Relaxed structures from a DFT study of B2H6 adsorbed on bare anatase TiO2(101)

They can include metastable forms and reference structures, such as a clean host or a free molecule. Learned potentials proposed many of the starting structures, and made any amorphous part.

A slab (B2H6O96Ti48), relaxed in r2SCAN+rVV10 with the first 36 atoms held:
152
Lattice="11.3252 0 0 0 10.2475 0 0 0 34" pbc="T T F"
O 3.773 1.525 5
O 7.548 1.525 5
O 11.323 1.525 5
O 1.885 6.649 5
O 5.661 6.649 5
O 9.436 6.649 5
O 1.886 3.627 5.66
O 5.661 3.627 5.66
O 9.436 3.627 5.66
O 3.773 8.751 5.66
O 7.548 8.751 5.66
O 11.323 8.751 5.66
Ti 3.774 3.12 5.878
Ti 7.549 3.12 5.878
Ti 11.324 3.12 5.878
Ti 1.886 8.243 5.878
Ti 5.661 8.243 5.878
Ti 9.436 8.243 5.878
Ti 3.773 0.345 6.408
Ti 7.548 0.345 6.408
Ti 11.323 0.345 6.408
O 3.773 5.083 6.402
O 7.548 5.083 6.402
O 11.323 5.083 6.402
Ti 1.885 5.469 6.408
Ti 5.66 5.469 6.408
Ti 9.435 5.469 6.408
O 1.886 10.207 6.402
O 5.661 10.207 6.402
O 9.436 10.207 6.402
O 3.773 2.171 7.378
O 7.549 2.171 7.378
O 11.324 2.171 7.378
O 1.886 7.295 7.378
O 5.661 7.295 7.378
O 9.436 7.295 7.378
O 1.885 5.039 8.452
O 5.661 5.039 8.452
O 9.436 5.039 8.452
O 3.773 10.165 8.451
O 7.549 10.164 8.451
O 11.323 10.164 8.451
Ti 3.773 1.67 9.32
Ti 7.549 1.669 9.322
Ti 11.323 1.669 9.322
Ti 1.885 6.79 9.321
Ti 5.662 6.791 9.321
Ti 9.436 6.792 9.322
O 1.886 2.069 9.371
O 5.661 2.069 9.371
O 9.436 2.07 9.371
O 3.773 7.192 9.371
O 7.548 7.192 9.37
O 11.323 7.192 9.37
O 3.773 3.565 9.944
O 7.548 3.564 9.946
O 11.324 3.564 9.946
O 1.885 8.688 9.94
O 5.661 8.688 9.94
O 9.436 8.688 9.942
Ti 1.886 3.95 9.994
Ti 5.661 3.95 9.994
Ti 9.436 3.951 9.993
Ti 3.773 9.072 9.987
Ti 7.548 9.074 9.989
Ti 11.324 9.074 9.989
O 3.773 0.61 10.845
O 7.548 0.607 10.844
O 11.324 0.607 10.844
O 1.884 5.73 10.845
O 5.663 5.73 10.845
O 9.436 5.732 10.846
O 1.89 3.523 11.965
O 5.657 3.523 11.965
O 9.436 3.528 11.962
O 7.549 8.65 11.959
O 11.323 8.65 11.959
O 3.773 8.65 11.952
Ti 3.773 0.19 12.806
Ti 7.549 0.185 12.812
Ti 11.323 0.185 12.812
Ti 1.884 5.305 12.814
Ti 5.663 5.305 12.814
Ti 9.436 5.308 12.816
O 1.887 0.574 12.862
O 5.66 0.574 12.862
O 9.436 0.569 12.863
O 3.773 5.693 12.855
O 7.549 5.693 12.863
O 11.323 5.693 12.863
O 7.551 2.067 13.428
O 11.321 2.067 13.428
O 1.885 7.189 13.431
O 5.662 7.189 13.431
O 9.436 7.189 13.437
O 3.773 2.06 13.464
Ti 1.884 2.465 13.495
Ti 5.663 2.465 13.495
Ti 9.436 2.467 13.487
Ti 3.773 7.583 13.469
Ti 7.548 7.591 13.484
Ti 11.324 7.591 13.484
O 3.773 9.337 14.339
O 1.888 4.224 14.356
O 5.658 4.224 14.356
O 9.436 4.22 14.356
O 0 9.343 14.35
O 7.546 9.343 14.35
O 1.834 1.977 15.44
O 5.712 1.977 15.44
O 9.436 1.969 15.433
O 0 7.092 15.432
O 3.773 7.092 15.418
O 7.546 7.092 15.432
Ti 1.89 3.801 16.396
Ti 5.657 3.801 16.397
Ti 9.436 3.798 16.399
O 0 4.188 16.403
O 3.773 4.196 16.383
O 7.546 4.188 16.403
Ti 3.773 8.935 16.354
Ti 7.551 8.92 16.397
Ti 11.321 8.92 16.397
O 1.879 9.311 16.39
O 5.668 9.311 16.39
O 9.436 9.311 16.38
Ti 1.876 1.019 16.942
Ti 5.671 1.019 16.942
Ti 9.436 1.02 16.934
Ti -0.001 6.145 16.932
Ti 7.547 6.145 16.932
Ti 3.773 6.161 16.928
O 3.773 0.55 17.014
O 7.556 0.512 17.167
O 11.316 0.512 17.167
O 1.888 5.646 17.159
O 5.658 5.646 17.159
O 9.436 5.641 17.155
O 1.92 2.628 17.813
O 5.627 2.628 17.813
O 9.436 2.622 17.807
O 7.552 7.745 17.808
O 11.32 7.745 17.808
O 3.773 7.767 17.787
H 2.295 0.111 19.173
H 5.249 0.111 19.175
H 3.772 1.512 19.523
B 2.901 0.673 20.041
B 4.642 0.673 20.043
H 3.771 10.058 20.525
H 2.319 1.199 20.93
H 5.222 1.198 20.932

A slab (B2H6O96Ti48), relaxed in r2SCAN+rVV10 with the first 36 atoms held:
152
Lattice="11.3252 0 0 0 10.2475 0 0 0 34" pbc="T T F"
O 3.773 1.525 5
O 7.548 1.525 5
O 11.323 1.525 5
O 1.885 6.649 5
O 5.661 6.649 5
O 9.436 6.649 5
O 1.886 3.627 5.66
O 5.661 3.627 5.66
O 9.436 3.627 5.66
O 3.773 8.751 5.66
O 7.548 8.751 5.66
O 11.323 8.751 5.66
Ti 3.774 3.12 5.878
Ti 7.549 3.12 5.878
Ti 11.324 3.12 5.878
Ti 1.886 8.243 5.878
Ti 5.661 8.243 5.878
Ti 9.436 8.243 5.878
Ti 3.773 0.345 6.408
Ti 7.548 0.345 6.408
Ti 11.323 0.345 6.408
O 3.773 5.083 6.402
O 7.548 5.083 6.402
O 11.323 5.083 6.402
Ti 1.885 5.469 6.408
Ti 5.66 5.469 6.408
Ti 9.435 5.469 6.408
O 1.886 10.207 6.402
O 5.661 10.207 6.402
O 9.436 10.207 6.402
O 3.773 2.171 7.378
O 7.549 2.171 7.378
O 11.324 2.171 7.378
O 1.886 7.295 7.378
O 5.661 7.295 7.378
O 9.436 7.295 7.378
O 1.885 5.039 8.452
O 5.661 5.039 8.452
O 9.436 5.039 8.452
O 3.773 10.165 8.451
O 7.549 10.164 8.451
O 11.323 10.164 8.451
Ti 3.773 1.67 9.32
Ti 7.549 1.669 9.322
Ti 11.323 1.669 9.322
Ti 1.885 6.791 9.321
Ti 5.662 6.791 9.321
Ti 9.436 6.792 9.322
O 1.886 2.069 9.371
O 5.661 2.069 9.371
O 9.436 2.07 9.371
O 3.773 7.192 9.371
O 7.548 7.192 9.37
O 11.323 7.192 9.37
O 3.773 3.565 9.944
O 7.548 3.564 9.946
O 11.324 3.564 9.946
O 1.885 8.688 9.94
O 5.661 8.688 9.94
O 9.436 8.688 9.942
Ti 1.886 3.95 9.994
Ti 5.661 3.95 9.994
Ti 9.436 3.951 9.993
Ti 3.773 9.072 9.987
Ti 7.548 9.074 9.989
Ti 11.324 9.074 9.989
O 3.773 0.61 10.845
O 7.548 0.607 10.844
O 11.324 0.607 10.844
O 1.884 5.73 10.845
O 5.663 5.73 10.845
O 9.436 5.732 10.846
O 1.89 3.523 11.965
O 5.657 3.523 11.965
O 9.436 3.528 11.962
O 7.549 8.649 11.959
O 11.323 8.649 11.959
O 3.773 8.65 11.952
Ti 3.773 0.19 12.806
Ti 7.549 0.185 12.812
Ti 11.323 0.185 12.812
Ti 1.884 5.305 12.814
Ti 5.663 5.305 12.814
Ti 9.436 5.308 12.816
O 1.887 0.574 12.862
O 5.66 0.574 12.862
O 9.436 0.569 12.863
O 3.773 5.692 12.855
O 7.549 5.693 12.863
O 11.323 5.693 12.863
O 7.551 2.067 13.428
O 11.321 2.067 13.428
O 1.885 7.189 13.431
O 5.662 7.188 13.431
O 9.436 7.189 13.437
O 3.773 2.06 13.464
Ti 1.884 2.465 13.495
Ti 5.663 2.465 13.495
Ti 9.436 2.467 13.486
Ti 3.773 7.583 13.469
Ti 7.548 7.591 13.483
Ti 11.324 7.591 13.483
O 3.773 9.337 14.338
O 1.888 4.224 14.355
O 5.659 4.224 14.355
O 9.436 4.22 14.356
O 0 9.343 14.35
O 7.547 9.343 14.35
O 1.834 1.977 15.44
O 5.713 1.977 15.44
O 9.436 1.969 15.433
O 0.001 7.091 15.432
O 3.773 7.092 15.418
O 7.546 7.091 15.432
Ti 1.89 3.8 16.396
Ti 5.657 3.8 16.396
Ti 9.436 3.797 16.399
O 0 4.187 16.403
O 3.773 4.195 16.383
O 7.546 4.187 16.403
Ti 3.773 8.934 16.354
Ti 7.551 8.919 16.397
Ti 11.322 8.919 16.397
O 1.879 9.311 16.389
O 5.668 9.311 16.389
O 9.436 9.31 16.38
Ti 1.876 1.018 16.941
Ti 5.671 1.019 16.941
Ti 9.436 1.019 16.933
Ti 0 6.144 16.932
Ti 7.547 6.144 16.932
Ti 3.773 6.161 16.928
O 3.773 0.549 17.013
O 7.556 0.512 17.167
O 11.316 0.512 17.167
O 1.889 5.645 17.159
O 5.658 5.645 17.159
O 9.436 5.641 17.155
O 1.92 2.628 17.813
O 5.627 2.628 17.813
O 9.436 2.622 17.807
O 7.552 7.745 17.807
O 11.32 7.745 17.808
O 3.773 7.767 17.787
H 2.296 0.105 19.169
H 5.249 0.105 19.171
H 3.772 1.506 19.526
B 2.901 0.664 20.039
B 4.642 0.664 20.041
H 3.772 10.048 20.521
H 2.319 1.186 20.93
H 5.223 1.186 20.932
